Relaxed surfaces of CsBI4 (Pnma)

Miller indices refer to the conventional cell with roughly a = 12.6 Å, b = 7.8 Å, c = 10.2 Å. A slab's termination, or an adsorbate's site, needn't be the most stable one. Unless it was free, the lattice is the bulk crystal's, which may come from another functional.

A (210) slab (12 B, 12 Cs and 48 I atoms), relaxed in r2SCAN with the first 24 atoms held:
72
Lattice="10.4638 0 0 0 20.2373 0 0 0 30.2714" pbc="T T F"
I 6.219 6.192 13.166
I 9.477 16.311 13.166
I 8.639 8.939 13.614
I 7.056 19.057 13.614
I 4.592 2.05 14.267
I 1.825 4.47 14.323
I 0.64 12.169 14.267
I 3.407 14.588 14.323
Cs 8.689 2.344 14.62
Cs 7.007 12.462 14.62
B 7.299 7.441 14.665
B 8.397 17.559 14.665
B 3.165 3.166 15.607
B 2.067 13.284 15.607
Cs 1.775 8.263 15.652
Cs 3.457 18.381 15.652
I 8.639 6.137 15.948
I 7.056 16.256 15.948
I 5.872 8.556 16.004
I 9.824 18.675 16.004
I 1.825 1.668 16.657
I 3.407 11.786 16.657
I 4.245 4.414 17.105
I 0.987 14.533 17.105
I 9.21 1.659 8.133
I 6.486 11.777 8.133
I 6.803 4.466 8.35
I 8.893 14.585 8.35
I 3.535 0.042 8.94
I 1.697 10.161 8.94
I 4.292 7.551 9.208
I 0.94 17.67 9.208
B 8.215 3.119 9.486
B 7.48 13.238 9.486
Cs 8.137 8.214 9.841
Cs 7.558 18.333 9.841
B 2.943 8.942 10.364
B 2.289 19.061 10.364
I 9.74 4.414 10.559
I 5.956 14.532 10.559
Cs 3.327 3.693 10.664
Cs 1.905 13.812 10.664
I 7.002 1.989 11.05
I 8.694 12.108 11.05
I 1.557 7.659 11.628
I 3.675 17.778 11.628
I 1.087 0.174 11.708
I 4.145 10.293 11.708
I 6.318 0.314 18.563
I 8.907 2.947 18.644
I 9.377 10.432 18.563
I 6.789 13.066 18.644
I 3.462 8.617 19.221
I 1.77 18.736 19.221
Cs 7.137 6.913 19.607
Cs 8.558 17.032 19.607
I 0.724 6.193 19.712
I 4.508 16.311 19.712
B 7.521 1.664 19.907
B 8.174 11.783 19.907
Cs 2.326 2.392 20.43
Cs 2.906 12.511 20.43
B 2.248 7.487 20.785
B 2.984 17.606 20.785
I 6.172 3.055 21.064
I 9.524 13.174 21.064
I 8.767 0.446 21.332
I 6.928 10.565 21.332
I 3.661 6.14 21.922
I 1.571 16.259 21.922
I 1.254 8.948 22.138
I 3.978 19.066 22.138

A (001) slab (8 B, 8 Cs and 32 I atoms), relaxed in r2SCAN with the first 24 atoms held:
48
Lattice="7.7747 0 0 0 12.9525 0 0 0 36.0274" pbc="T T F"
I 5.831 9.226 13.422
I 5.831 5.532 13.769
I 4.008 1.158 14.606
I 7.654 1.158 14.606
Cs 1.944 10.662 14.557
B 5.831 7.482 14.849
B 5.831 1.006 15.947
Cs 1.944 4.186 16.239
I 4.008 7.634 16.189
I 7.654 7.634 16.189
I 5.831 12.008 17.026
I 5.831 2.749 17.374
I 1.944 10.203 18.654
I 1.944 0.944 19.001
I 0.12 5.318 19.838
I 3.767 5.318 19.838
Cs 5.831 8.767 19.789
B 1.944 11.946 20.081
B 1.944 5.47 21.179
I 0.12 11.795 21.421
I 3.767 11.795 21.421
Cs 5.831 2.291 21.471
I 1.944 7.421 22.258
I 1.944 3.727 22.605
I 1.944 10.271 8.024
I 1.944 0.974 8.633
I 0.111 5.127 9.201
I 3.776 5.127 9.201
Cs 5.831 8.487 9.621
B 1.944 11.904 9.557
B 1.944 5.374 10.505
I 0.118 11.677 10.91
I 3.769 11.677 10.91
Cs 5.831 2.226 11.04
I 1.944 7.413 11.446
I 1.944 3.761 12.089
I 5.831 9.192 23.939
I 5.831 5.539 24.581
Cs 1.944 10.726 24.988
I 4.005 1.275 25.118
I 7.657 1.275 25.118
B 5.831 7.578 25.523
Cs 1.944 4.465 26.407
B 5.831 1.048 26.471
I 3.999 7.825 26.827
I 7.663 7.825 26.827
I 5.831 11.979 27.395
I 5.831 2.681 28.003

A (110) slab (8 B, 8 Cs and 32 I atoms), relaxed in r2SCAN with the first 24 atoms held:
48
Lattice="10.4638 0 0 0 15.1067 0 0 0 31.6467" pbc="T T F"
B 8.397 5.415 13.008
I 4.245 12.916 12.976
I 1.825 10.175 13.458
I 3.407 2.497 13.664
Cs 3.457 6.516 13.669
I 9.824 6.91 13.905
I 0.64 0.195 14.408
Cs 7.007 0.588 14.645
I 7.056 4.607 14.65
I 8.639 12.036 14.856
B 2.067 1.689 15.306
I 6.219 9.295 15.337
I 0.987 3.362 16.309
B 7.299 10.968 16.341
I 3.407 0.621 16.791
I 1.825 8.05 16.997
Cs 1.775 12.069 17.002
I 5.872 12.463 17.238
I 4.592 5.747 17.741
Cs 8.689 6.141 17.978
I 8.639 10.16 17.983
I 7.056 2.483 18.189
B 3.165 7.242 18.639
I 9.477 14.848 18.67
I 8.883 0.781 8.28
I 6.479 13.11 8.823
B 7.514 14.866 9.729
I 2.009 11.803 10.185
Cs 1.935 0.48 10.631
I 6.01 1.232 10.572
I 4.71 9.608 11.301
I 7.09 6.417 11.46
Cs 8.604 10.171 11.478
I 8.796 14.122 11.481
B 3.233 11.169 11.972
I 9.529 3.723 12.086
I 4.297 8.934 19.56
B 8.465 1.488 19.675
Cs 3.372 2.486 20.168
I 1.859 6.24 20.186
I 3.564 13.642 20.165
I 9.942 3.049 20.345
Cs 7.167 12.177 21.015
I 0.778 11.425 21.074
I 7.24 0.854 21.462
B 2.282 12.898 21.918
I 1.247 14.653 22.823
I 3.652 11.876 23.367
